Relaxed structures from a DFT study of interstitial H in amorphous In-Ga-Zn oxide (In:Ga:Zn = 2:1:1)

They can include metastable forms and reference structures, such as a clean host or a free molecule. Learned potentials proposed many of the starting structures, and made any amorphous part.

A periodic cell (Ga18In36O99Zn18), relaxed in r2SCAN:
171
Lattice="13.0108 0 0 0 13.0108 0 0 0 13.0108" pbc="T T T"
O 7.314 3.356 0.139
Zn 5.125 6.254 0.103
In 12.232 0.593 0.184
O 5.764 10.511 0.213
Zn 8.057 5.097 0.312
O 8.856 6.89 0.286
O 11.635 6.878 0.462
Zn 4.334 3.169 0.677
Zn 10.498 11.077 0.712
O 12.798 4.084 0.783
In 1.372 10.71 0.766
O 5.392 1.329 0.94
O 6.193 7.722 0.868
Ga 7.207 1.717 0.978
Ga 0.174 5.861 1.15
O 4.556 4.933 1.327
Zn 2.394 7.826 1.315
O 3.248 9.729 1.277
Zn 11.014 3.386 1.517
O 0.586 8.817 1.491
Zn 1.049 2.719 1.572
O 9.587 4.75 1.565
O 12.326 11.198 1.826
O 2.948 2.398 1.859
In 3.533 0.39 1.963
O 12.898 1.081 2.049
In 10.235 6.793 2.123
Zn 6.02 10.687 2.096
O 1.69 6.246 2.2
O 8.362 1.8 2.388
O 9.68 11.758 2.403
O 1.94 11.858 2.542
O 10.418 8.872 2.623
In 6.831 7.74 2.763
Zn 12.273 9.43 2.77
Ga 0.147 12.486 2.841
O 12.113 5.986 2.912
O 4.79 11.99 2.95
Zn 9.375 0.442 3.144
Ga 5.004 4.857 3.094
O 7.614 9.861 3.077
O 6.527 3.844 3.172
In 8.633 3.826 3.172
O 8.462 6.563 3.385
O 5.263 9.271 3.378
Ga 9.42 10.216 3.401
In 3.332 10.289 3.365
O 10.688 3.092 3.465
O 0.981 3.378 3.451
O 5.359 6.572 3.725
In 0.856 7 3.922
O 2.691 8.273 3.917
Ga 2.558 2.786 4.132
O 3.04 0.938 4.212
In 12.286 4.228 4.195
O 3.897 4.071 4.337
O 12.94 8.771 4.515
O 12.984 12.324 4.619
Ga 4.199 7.627 4.704
Ga 6.512 9.729 4.777
Zn 6.544 2.938 4.871
In 4.816 12.825 5.005
O 9.723 0.509 5.144
O 6.488 1.043 5.08
O 8.432 3.559 5.235
Ga 8.656 6.767 5.235
O 9.91 10.629 5.172
Zn 1.839 12.65 5.195
O 3.324 11.232 5.328
O 7.951 8.572 5.352
O 0.192 5.7 5.573
O 10.367 6.313 5.573
O 6.476 11.365 5.553
O 5.172 8.849 5.847
In 11.356 12.052 5.829
In 10.084 2.528 5.856
O 11.993 3.179 6.037
In 7.886 12.833 6.026
O 2.204 3.049 6.07
O 3.947 6.537 6.248
Ga 0.417 9.122 6.222
O 7.347 6.094 6.281
O 5.768 3.566 6.545
In 3.814 4.438 6.531
Ga 11.748 6.414 6.709
O 2.151 8.963 6.824
In 8.947 9.594 6.864
O 1.241 0.036 6.964
O 4.215 0.462 7.002
O 12.485 10.538 6.998
In 3.918 10.156 7.134
In 0.549 4.062 7.151
In 5.907 7.324 7.185
O 12.811 7.772 7.385
O 11.276 0.18 7.642
In 2.469 1.51 7.642
O 8.769 11.555 7.561
In 7.349 4.551 7.696
In 5.473 1.876 7.776
O 9.221 2.856 7.824
O 7.207 0.67 7.911
O 10.129 8.312 7.94
O 2.226 5.26 7.967
In 2.714 7.294 7.975
O 11.934 5.207 8.18
O 7.359 8.612 8.194
In 0.779 11.623 8.324
O 3.786 3.001 8.429
O 4.531 8.45 8.453
O 0.95 2.586 8.632
O 5.77 5.751 8.563
O 5.433 10.968 8.604
Ga 10.078 12.302 8.69
O 2.738 10.897 8.837
Zn 12.423 1.387 8.896
Zn 8.729 7.333 8.945
In 11.863 8.963 8.869
O 8.781 5.448 8.957
Zn 7.116 12.06 9.017
Ga 8.238 1.86 9.063
O 6.643 2.95 9.156
In 10.264 4.037 9.338
Ga 6.137 9.365 9.425
O 10.784 10.845 9.567
O 0.355 10.113 9.741
O 9.025 0.288 9.818
In 2.693 4.102 9.786
Zn 12.706 5.911 9.917
O 2.091 7.801 9.936
Ga 4.202 11.728 9.874
O 0.19 12.884 9.898
O 3.335 0.392 10.066
O 11.347 2.38 10.137
Zn 5.481 6.466 10.302
Ga 2.135 9.642 10.312
O 7.601 10.606 10.253
O 11.961 7.607 10.535
O 8.658 2.869 10.655
O 0.925 4.649 10.678
O 5.788 12.592 10.742
O 3.723 5.617 10.804
O 9.02 8.001 10.796
O 5.969 8.314 10.929
O 11.113 4.975 11.038
In 9.568 10.019 11.017
O 3.81 10.306 11.078
Zn 12.252 11.368 11.076
In 6.61 3.629 11.176
In 1.703 0.351 11.36
Ga 2.519 6.813 11.484
In 9.609 1.285 11.677
O 4.623 2.949 11.681
In 12.49 3.436 11.689
O 6.566 5.634 11.809
In 10.354 6.708 11.785
In 4.687 0.9 11.894
O 1.525 9.488 12.055
In 7.131 11.643 12.127
O 10.707 12.523 12.229
O 0.751 1.9 12.342
O 11.321 9.892 12.255
In 7.499 8.271 12.391
In 12.815 8.393 12.454
O 0.492 12.063 12.468
O 1.1 6.663 12.615
O 7.864 0.503 12.704
O 3.725 7.663 12.697
Ga 4.287 9.493 12.697
O 8.538 10.186 12.834
O 3.158 12.938 12.921
O 10.938 2.273 12.963

A periodic cell (Ga18HIn36O99Zn18, charge +1), relaxed in r2SCAN:
172
Lattice="13.0108 0 0 0 13.0108 0 0 0 13.0108" pbc="T T T"
In 12.198 0.546 0.186
O 7.258 3.404 0.176
Zn 5.184 6.35 0.219
O 5.805 10.435 0.181
Zn 8.022 5.191 0.299
O 8.911 6.944 0.309
O 11.655 6.854 0.454
Zn 4.433 3.26 0.622
Zn 10.469 11.056 0.679
O 12.836 4.078 0.765
In 1.318 10.683 0.771
O 5.36 1.404 0.852
Ga 7.199 1.709 0.907
Ga 0.214 5.868 1.104
O 6.385 7.614 1.118
O 3.241 9.842 1.27
O 9.62 4.725 1.446
O 4.545 4.981 1.374
Zn 11.079 3.401 1.486
Zn 2.472 7.898 1.495
O 0.596 8.774 1.49
Zn 0.962 2.671 1.558
In 3.56 0.357 1.846
O 2.945 2.428 1.76
O 12.35 11.172 1.848
O 12.846 1.075 2.05
In 10.273 6.76 2.115
Zn 6.023 10.651 2.065
O 1.72 6.225 2.167
O 8.274 1.736 2.39
O 9.736 11.792 2.379
O 1.944 11.929 2.498
O 10.399 8.857 2.607
Zn 12.266 9.385 2.765
O 12.151 5.943 2.906
O 4.836 12.059 2.898
Ga 0.146 12.488 2.852
In 8.645 3.747 2.978
O 7.619 9.908 3.035
Zn 9.419 0.459 3.134
Ga 5.063 4.972 3.119
In 7.05 7.763 3.062
O 6.555 3.909 3.177
Ga 9.416 10.243 3.342
O 5.219 9.345 3.386
In 3.329 10.389 3.364
O 10.703 3.09 3.455
O 8.603 6.382 3.493
Ga 2.789 2.817 3.623
O 1.021 3.267 3.567
O 5.432 6.629 3.846
O 2.694 8.284 3.783
In 0.876 6.952 3.913
O 3.101 1.021 4.127
O 3.908 4.101 4.31
In 12.298 4.251 4.267
O 12.938 8.714 4.502
O 12.986 12.399 4.634
Ga 4.177 7.718 4.685
Ga 6.372 9.883 4.787
Zn 6.587 3.136 4.912
In 4.806 12.943 4.967
O 9.684 0.601 5.138
O 8.552 3.86 5.123
O 9.875 10.619 5.124
Zn 1.844 12.793 5.217
O 6.435 1.272 5.323
Ga 8.819 5.802 5.259
O 7.59 8.601 5.33
O 3.288 11.334 5.297
H 1.529 2.932 5.415
O 6.418 11.557 5.454
O 0.342 5.667 5.598
O 10.598 5.802 5.571
In 10.12 2.614 5.847
In 11.334 12.023 5.791
O 5.016 8.983 5.857
In 7.883 12.898 6.042
O 12.07 3.136 6.093
O 2.081 3.045 6.216
O 3.971 6.585 6.223
Ga 0.409 9.087 6.206
O 5.767 3.771 6.548
In 3.745 4.488 6.515
O 7.589 6.158 6.519
Ga 11.877 6.318 6.72
In 8.865 9.487 6.725
O 2.14 8.957 6.815
O 12.449 10.503 6.941
O 1.267 0.047 7.006
O 4.205 0.479 6.997
In 5.979 7.45 7.076
In 3.84 10.237 7.139
In 0.527 4.005 7.423
O 12.797 7.754 7.378
O 8.71 11.495 7.491
O 11.252 0.098 7.623
In 5.521 1.936 7.578
O 9.207 2.912 7.79
O 10.088 8.247 7.828
O 7.202 0.689 7.93
In 7.229 4.672 7.944
In 2.525 1.352 7.963
O 2.286 5.266 8.012
In 2.802 7.315 7.994
O 7.354 8.654 8.224
O 11.967 5.2 8.272
In 0.689 11.591 8.282
O 3.795 3.022 8.366
O 4.559 8.515 8.451
O 5.701 5.944 8.587
O 5.404 11.006 8.6
Ga 10.013 12.223 8.637
O 0.921 2.44 8.75
In 11.789 8.921 8.831
O 2.685 10.941 8.838
Zn 12.341 1.311 8.883
Ga 8.235 1.879 9.033
Zn 8.721 7.359 8.952
Zn 7.091 12.055 8.974
O 6.604 2.967 9.142
O 8.737 5.466 9.195
In 10.262 4.057 9.374
Ga 6.104 9.384 9.44
O 10.738 10.787 9.53
O 0.308 10.069 9.7
O 9.046 0.299 9.762
In 2.895 4.159 9.87
O 2.142 7.817 9.947
Ga 4.176 11.752 9.858
O 0.139 12.827 9.898
O 3.263 0.439 9.976
O 11.308 2.353 10.136
Zn 12.797 5.925 10.052
Ga 2.087 9.659 10.29
O 7.58 10.656 10.255
Zn 5.508 6.588 10.368
O 11.929 7.599 10.519
O 8.633 2.862 10.643
O 0.989 4.54 10.6
O 5.722 12.621 10.739
O 8.978 8.017 10.824
O 3.787 5.713 10.901
O 5.962 8.407 11.023
In 9.537 10.015 11.016
O 11.166 4.96 11.07
O 3.752 10.362 11.071
Zn 12.226 11.328 11.057
In 6.65 3.682 11.176
In 1.648 0.335 11.331
In 9.651 1.276 11.611
O 4.585 3.054 11.591
Ga 2.567 6.911 11.552
In 12.531 3.396 11.655
In 4.655 1.004 11.792
In 10.332 6.696 11.768
O 6.576 5.678 11.853
O 1.519 9.459 12.046
In 7.102 11.672 12.1
O 11.314 9.877 12.248
O 10.695 12.496 12.19
O 0.738 1.861 12.379
In 12.805 8.37 12.441
O 1.049 6.602 12.499
In 7.486 8.351 12.536
O 0.479 12.037 12.461
O 7.859 0.53 12.639
Ga 4.24 9.561 12.677
O 3.751 7.718 12.813
O 3.17 12.997 12.818
O 8.551 10.258 12.851
O 10.941 2.245 12.957

A periodic cell (Ga18HIn36O99Zn18, charge +1), relaxed in HSE06:
172
Lattice="13.0108 0 0 0 13.0108 0 0 0 13.0108" pbc="T T T"
In 12.206 0.574 0.17
O 7.291 3.365 0.175
Zn 5.183 6.353 0.23
O 5.77 10.481 0.198
Zn 8.026 5.165 0.304
O 8.924 6.913 0.286
O 11.655 6.858 0.456
Zn 4.457 3.237 0.629
Zn 10.483 11.065 0.685
O 12.842 4.08 0.753
In 1.301 10.686 0.782
O 5.374 1.365 0.873
Ga 7.207 1.674 0.903
Ga 0.209 5.871 1.099
O 6.405 7.618 1.095
O 3.219 9.846 1.28
O 4.578 4.962 1.377
Zn 11.071 3.418 1.461
O 9.6 4.727 1.487
Zn 2.451 7.91 1.493
O 0.581 8.784 1.478
Zn 0.972 2.68 1.562
O 2.956 2.41 1.764
In 3.563 0.344 1.858
O 12.355 11.178 1.873
O 12.869 1.072 2.025
In 10.264 6.757 2.119
Zn 6.027 10.66 2.08
O 1.7 6.238 2.172
O 8.276 1.703 2.387
O 9.723 11.763 2.388
O 1.946 11.925 2.506
O 10.403 8.844 2.617
Zn 12.265 9.384 2.773
O 12.138 5.934 2.899
O 4.823 12.058 2.919
Ga 0.156 12.5 2.853
In 8.655 3.692 2.985
In 7.028 7.772 3.041
Ga 5.082 4.968 3.121
O 7.621 9.888 3.059
Zn 9.407 0.424 3.157
O 6.582 3.926 3.202
O 10.718 3.076 3.433
O 5.223 9.355 3.392
Ga 9.42 10.22 3.359
In 3.334 10.392 3.375
O 8.593 6.442 3.494
Ga 2.807 2.803 3.617
O 1.045 3.278 3.573
O 5.416 6.644 3.814
O 2.695 8.292 3.786
In 0.861 6.951 3.907
O 3.111 1.018 4.135
In 12.3 4.238 4.238
O 3.925 4.09 4.296
O 12.96 8.712 4.504
O 12.977 12.446 4.635
Ga 4.171 7.717 4.684
Ga 6.368 9.889 4.8
Zn 6.592 3.14 4.934
In 4.806 12.949 4.984
O 8.574 3.859 5.112
O 9.903 10.611 5.134
O 9.665 0.603 5.156
Ga 8.8 5.813 5.24
Zn 1.845 12.798 5.233
O 6.436 1.27 5.318
O 3.296 11.333 5.311
H 1.555 3.027 5.365
O 7.582 8.633 5.383
O 6.423 11.57 5.444
O 0.322 5.669 5.569
O 10.566 5.85 5.573
In 10.119 2.608 5.846
In 11.351 12.01 5.798
O 5.003 8.984 5.853
O 12.052 3.159 6.062
In 7.866 12.915 6.061
O 2.078 3.098 6.188
O 3.979 6.581 6.214
Ga 0.412 9.073 6.214
In 3.738 4.498 6.491
O 7.533 6.132 6.472
O 5.742 3.768 6.562
Ga 11.873 6.31 6.698
In 8.866 9.513 6.74
O 2.138 8.933 6.826
O 12.487 10.513 6.93
O 1.301 0.038 7.034
O 4.208 0.525 6.998
In 5.993 7.474 7.065
In 3.827 10.22 7.143
In 0.515 3.995 7.386
O 12.756 7.759 7.368
O 8.705 11.512 7.491
O 11.268 0.066 7.625
In 5.511 1.96 7.609
O 9.25 2.873 7.788
O 7.183 0.702 7.945
In 7.191 4.705 7.946
O 10.078 8.308 7.861
In 2.533 1.347 7.994
O 2.277 5.287 7.986
In 2.833 7.315 7.997
O 11.971 5.187 8.242
O 7.352 8.648 8.233
In 0.695 11.59 8.292
O 3.774 3.029 8.391
O 4.561 8.523 8.437
O 5.694 5.983 8.58
O 5.395 10.998 8.611
Ga 10.014 12.219 8.64
O 0.918 2.451 8.71
In 11.792 8.923 8.841
O 2.683 10.923 8.842
Zn 12.35 1.306 8.895
Ga 8.245 1.883 9.022
Zn 8.732 7.365 8.954
Zn 7.077 12.058 8.98
O 6.623 2.997 9.132
O 8.751 5.459 9.128
In 10.255 4.05 9.357
Ga 6.109 9.377 9.439
O 10.735 10.793 9.547
O 0.306 10.065 9.693
O 9.059 0.308 9.754
In 2.839 4.202 9.819
O 2.165 7.816 9.948
Ga 4.169 11.735 9.869
O 0.156 12.822 9.905
O 3.253 0.416 9.991
Zn 12.768 5.918 10.012
O 11.314 2.371 10.123
Ga 2.082 9.652 10.294
O 7.587 10.659 10.252
Zn 5.503 6.567 10.381
O 11.939 7.603 10.523
O 8.629 2.845 10.639
O 0.966 4.549 10.593
O 9.005 8.008 10.826
O 5.709 12.6 10.755
O 3.765 5.692 10.898
O 11.147 4.964 11.048
O 5.99 8.393 11.012
In 9.537 10.006 11.016
O 3.743 10.351 11.081
Zn 12.23 11.327 11.068
In 6.66 3.649 11.19
In 1.651 0.328 11.346
In 9.639 1.266 11.612
O 4.65 3.002 11.626
In 12.518 3.402 11.639
Ga 2.57 6.912 11.555
In 4.664 0.971 11.822
In 10.355 6.699 11.771
O 6.572 5.643 11.853
O 1.497 9.479 12.045
In 7.095 11.643 12.095
O 11.31 9.877 12.249
O 10.703 12.513 12.213
O 0.724 1.866 12.341
In 12.805 8.374 12.444
O 1.06 6.621 12.513
In 7.509 8.312 12.511
O 0.477 12.047 12.478
O 7.86 0.496 12.633
Ga 4.226 9.577 12.698
O 3.161 -0.001 12.835
O 3.753 7.727 12.809
O 8.527 10.222 12.828
O 10.935 2.254 12.934

A periodic cell (Ga18HIn36O99Zn18, charge +1), relaxed in r2SCAN:
172
Lattice="13.0108 0 0 0 13.0108 0 0 0 13.0108" pbc="T T T"
In 12.203 0.522 0.204
O 7.32 3.371 0.204
Zn 5.202 6.308 0.212
O 5.862 10.369 0.202
Zn 8.044 5.181 0.261
O 8.938 6.963 0.263
O 11.729 6.844 0.501
Zn 4.331 3.212 0.673
O 12.824 4.078 0.744
Zn 10.495 11.029 0.713
Ga 0.317 5.831 0.82
In 1.401 10.75 0.753
O 5.391 1.319 0.894
Ga 7.203 1.682 0.941
O 6.415 7.568 1.08
O 3.282 9.84 1.29
O 9.628 4.746 1.433
O 4.522 4.97 1.359
O 0.638 8.842 1.447
Zn 1.068 2.636 1.491
Zn 11.072 3.39 1.466
Zn 2.458 7.913 1.528
O 2.971 2.394 1.808
O 12.339 11.173 1.8
In 3.535 0.395 1.942
In 10.194 6.814 2.042
O 12.857 1.055 2.055
O 1.517 6.259 2.125
Zn 6.022 10.675 2.091
O 8.283 1.727 2.417
O 9.748 11.782 2.423
O 10.423 8.887 2.559
O 1.925 11.884 2.56
Zn 12.308 9.384 2.746
Ga 0.116 12.461 2.848
O 4.819 12.038 2.942
In 8.64 3.744 2.955
In 6.979 7.757 3.035
Ga 5.029 4.906 3.103
O 7.625 9.899 3.081
Zn 9.413 0.45 3.159
O 6.562 3.899 3.192
O 10.704 3.063 3.4
O 1.002 3.306 3.355
O 11.776 6.102 3.376
O 5.239 9.316 3.374
Ga 9.43 10.225 3.365
In 3.341 10.361 3.383
O 8.553 6.406 3.451
O 2.71 8.204 3.734
O 5.409 6.587 3.818
In 0.887 6.911 3.975
Ga 2.571 2.814 4.124
O 3.029 0.967 4.191
In 12.367 4.064 4.249
O 3.929 4.081 4.325
H 11.32 6.288 4.257
O 12.989 8.729 4.494
O 12.939 12.301 4.623
Ga 4.177 7.664 4.686
Ga 6.378 9.859 4.8
Zn 6.551 3.095 4.91
In 4.785 12.937 4.996
O 8.583 3.89 5.102
O 9.661 0.559 5.167
Ga 8.742 5.829 5.214
O 9.922 10.525 5.158
Zn 1.803 12.674 5.179
O 6.453 1.219 5.263
O 3.283 11.287 5.317
O 0.459 5.512 5.446
O 7.579 8.575 5.39
O 6.376 11.513 5.514
O 10.492 6.138 5.616
O 4.998 8.958 5.835
In 11.322 11.991 5.828
In 10.046 2.567 5.878
O 2.2 3.09 6.034
O 11.967 3.141 6.098
In 7.845 12.864 6.066
O 3.993 6.573 6.24
Ga 0.405 9.062 6.224
In 3.773 4.483 6.515
O 7.523 6.107 6.492
O 5.78 3.683 6.587
O 2.142 8.949 6.824
In 8.887 9.441 6.752
O 1.209 0.054 6.947
O 4.155 0.502 6.996
O 12.47 10.485 7.013
Ga 11.308 6.632 7.132
In 6.004 7.456 7.067
In 3.866 10.23 7.145
In 0.509 4.209 7.164
O 12.781 7.729 7.393
O 8.739 11.46 7.491
O 11.238 0.12 7.619
In 2.404 1.584 7.59
In 5.459 1.904 7.703
O 9.146 2.902 7.803
O 7.174 0.669 7.947
In 7.213 4.629 7.939
O 10.164 8.088 7.851
O 2.253 5.307 8.011
In 2.836 7.32 7.987
O 7.406 8.654 8.243
O 11.835 5.249 8.289
In 0.75 11.649 8.307
O 3.766 3.026 8.411
O 4.604 8.529 8.436
O 0.841 2.619 8.522
O 5.718 5.946 8.571
O 5.435 11.017 8.615
Ga 10.022 12.228 8.633
Zn 12.376 1.393 8.805
O 2.724 10.957 8.844
In 11.888 8.989 8.874
Zn 8.644 7.339 9.041
Zn 7.111 12.063 9.045
Ga 8.205 1.859 9.056
O 8.741 5.454 9.143
O 6.581 2.945 9.197
In 10.236 4.032 9.399
Ga 6.111 9.385 9.452
O 10.74 10.764 9.504
O 9.024 0.265 9.768
In 2.785 4.16 9.826
O 0.358 10.151 9.762
O 2.198 7.875 9.921
Ga 4.218 11.783 9.873
O 0.152 12.916 9.876
Zn 12.774 5.883 10.036
O 3.327 0.426 10.089
O 11.293 2.33 10.12
Ga 2.157 9.705 10.293
O 7.593 10.632 10.294
Zn 5.541 6.522 10.365
O 11.982 7.609 10.518
O 0.935 4.503 10.646
O 8.63 2.837 10.656
O 3.78 5.683 10.849
O 9.025 8.039 10.829
O 5.783 12.631 10.779
O 6.009 8.347 10.995
In 9.558 10.043 11.037
Zn 12.222 11.388 11.045
O 11.143 4.956 11.096
O 3.852 10.341 11.061
In 6.606 3.602 11.241
In 1.675 0.34 11.342
Ga 2.653 6.962 11.494
In 9.647 1.25 11.617
In 12.483 3.34 11.649
O 4.589 2.992 11.682
In 10.394 6.734 11.769
In 4.628 0.933 11.886
O 6.588 5.623 11.853
O 1.613 9.483 12.051
In 7.123 11.671 12.143
O 11.333 9.867 12.236
O 10.71 12.472 12.171
O 0.745 1.855 12.398
O 1.082 6.647 12.352
In 12.861 8.437 12.435
O 0.479 12.036 12.434
In 7.491 8.383 12.531
O 7.913 0.503 12.692
Ga 4.256 9.556 12.698
O 3.771 7.705 12.826
O 10.948 2.222 12.949
O 8.589 10.259 12.882
O 3.136 12.898 12.917

A periodic cell (Ga18HIn36O99Zn18, charge +1), relaxed in HSE06:
172
Lattice="13.0108 0 0 0 13.0108 0 0 0 13.0108" pbc="T T T"
In 12.212 0.55 0.181
O 7.355 3.332 0.204
Zn 5.202 6.311 0.223
O 5.833 10.412 0.225
Zn 8.045 5.156 0.273
O 8.946 6.936 0.252
O 11.722 6.848 0.504
Zn 4.369 3.182 0.7
O 12.824 4.088 0.715
Zn 10.509 11.038 0.722
Ga 0.311 5.838 0.812
In 1.386 10.748 0.766
O 5.41 1.278 0.93
Ga 7.215 1.648 0.942
O 6.423 7.586 1.057
O 3.263 9.834 1.301
Zn 11.063 3.409 1.431
O 4.568 4.948 1.365
O 0.622 8.847 1.438
Zn 1.075 2.637 1.474
O 9.606 4.749 1.471
Zn 2.438 7.922 1.53
O 2.985 2.386 1.844
O 12.339 11.17 1.818
In 3.535 0.384 1.968
O 12.879 1.042 2.023
In 10.177 6.815 2.05
O 1.493 6.27 2.128
Zn 6.024 10.687 2.112
O 8.294 1.696 2.414
O 9.736 11.758 2.436
O 10.422 8.877 2.573
O 1.921 11.869 2.575
Zn 12.304 9.378 2.756
Ga 0.117 12.465 2.845
In 8.66 3.688 2.966
In 6.956 7.774 3.01
O 4.804 12.033 2.967
Ga 5.064 4.909 3.107
O 7.625 9.886 3.114
Zn 9.407 0.421 3.191
O 6.6 3.919 3.225
O 1.007 3.314 3.332
O 10.726 3.044 3.361
O 11.751 6.092 3.379
O 5.243 9.325 3.385
Ga 9.433 10.207 3.387
In 3.346 10.359 3.394
O 8.538 6.472 3.452
O 2.71 8.207 3.741
O 5.398 6.606 3.79
In 0.875 6.914 3.971
Ga 2.591 2.815 4.063
O 3.033 0.963 4.198
In 12.368 4.05 4.213
O 3.951 4.074 4.304
H 11.301 6.281 4.257
O 13.008 8.726 4.503
O 12.923 12.341 4.619
Ga 4.175 7.663 4.689
Ga 6.375 9.863 4.819
Zn 6.556 3.082 4.931
In 4.789 12.944 5.01
O 8.622 3.893 5.093
O 9.646 0.563 5.194
O 6.475 1.196 5.21
Ga 8.726 5.84 5.193
O 9.944 10.521 5.175
Zn 1.803 12.658 5.177
O 3.291 11.281 5.331
O 0.45 5.506 5.408
O 7.571 8.606 5.452
O 6.373 11.518 5.524
O 10.46 6.193 5.613
O 4.987 8.954 5.835
In 11.339 11.979 5.84
In 10.049 2.56 5.889
O 2.201 3.124 5.988
O 11.954 3.162 6.06
In 7.825 12.877 6.087
O 4.006 6.566 6.233
Ga 0.414 9.056 6.235
O 7.462 6.074 6.435
In 3.769 4.489 6.47
O 5.756 3.661 6.603
O 2.148 8.928 6.834
In 8.889 9.465 6.774
O 1.234 0.047 6.955
O 4.154 0.563 6.978
O 12.51 10.498 7.012
In 0.485 4.234 7.119
Ga 11.275 6.659 7.129
In 6.026 7.479 7.057
In 3.859 10.216 7.154
O 12.752 7.744 7.395
In 2.383 1.629 7.507
O 8.734 11.476 7.494
O 11.255 0.091 7.625
In 5.426 1.928 7.771
O 9.172 2.87 7.803
In 7.177 4.651 7.931
O 10.163 8.12 7.865
O 7.144 0.685 7.962
O 2.237 5.332 7.965
In 2.87 7.32 7.988
O 11.813 5.261 8.258
O 7.414 8.65 8.256
In 0.769 11.661 8.321
O 3.724 3.032 8.419
O 4.613 8.534 8.424
O 0.831 2.65 8.459
O 5.73 5.985 8.566
O 5.433 11.008 8.636
Ga 10.023 12.225 8.637
Zn 12.395 1.399 8.812
In 11.895 9.001 8.88
O 2.729 10.944 8.851
Ga 8.207 1.863 9.047
Zn 8.655 7.337 9.049
O 8.749 5.446 9.07
Zn 7.101 12.071 9.065
O 6.591 2.976 9.199
In 10.225 4.03 9.382
Ga 6.124 9.377 9.453
O 10.735 10.761 9.511
O 9.03 0.272 9.759
In 2.712 4.2 9.758
O 0.359 10.158 9.758
O 2.219 7.877 9.919
Ga 4.221 11.758 9.901
O 0.18 12.925 9.883
Zn 12.729 5.888 9.997
O 11.302 2.357 10.099
O 3.348 0.39 10.151
Ga 2.153 9.698 10.301
O 7.611 10.629 10.296
Zn 5.53 6.5 10.376
O 11.98 7.623 10.523
O 0.899 4.521 10.621
O 8.627 2.819 10.651
O 3.747 5.663 10.822
O 9.048 8.026 10.835
O 5.79 12.603 10.807
O 6.034 8.334 10.988
In 9.564 10.03 11.039
O 11.115 4.964 11.076
O 3.844 10.323 11.079
Zn 12.235 11.389 11.056
In 6.619 3.573 11.26
In 1.687 0.341 11.364
Ga 2.652 6.956 11.49
In 9.631 1.239 11.619
In 12.47 3.351 11.628
O 4.659 2.93 11.733
In 10.412 6.736 11.78
In 4.644 0.888 11.927
O 6.581 5.591 11.856
O 1.588 9.502 12.053
In 7.129 11.638 12.146
O 11.334 9.873 12.235
O 10.72 12.487 12.184
O 0.741 1.871 12.37
O 1.088 6.664 12.363
In 12.859 8.442 12.436
In 7.514 8.345 12.507
O 0.485 12.05 12.451
O 7.919 0.468 12.693
Ga 4.253 9.56 12.722
O 3.771 7.705 12.816
O 10.945 2.23 12.916
O 8.575 10.22 12.866
O 3.127 12.918 12.956
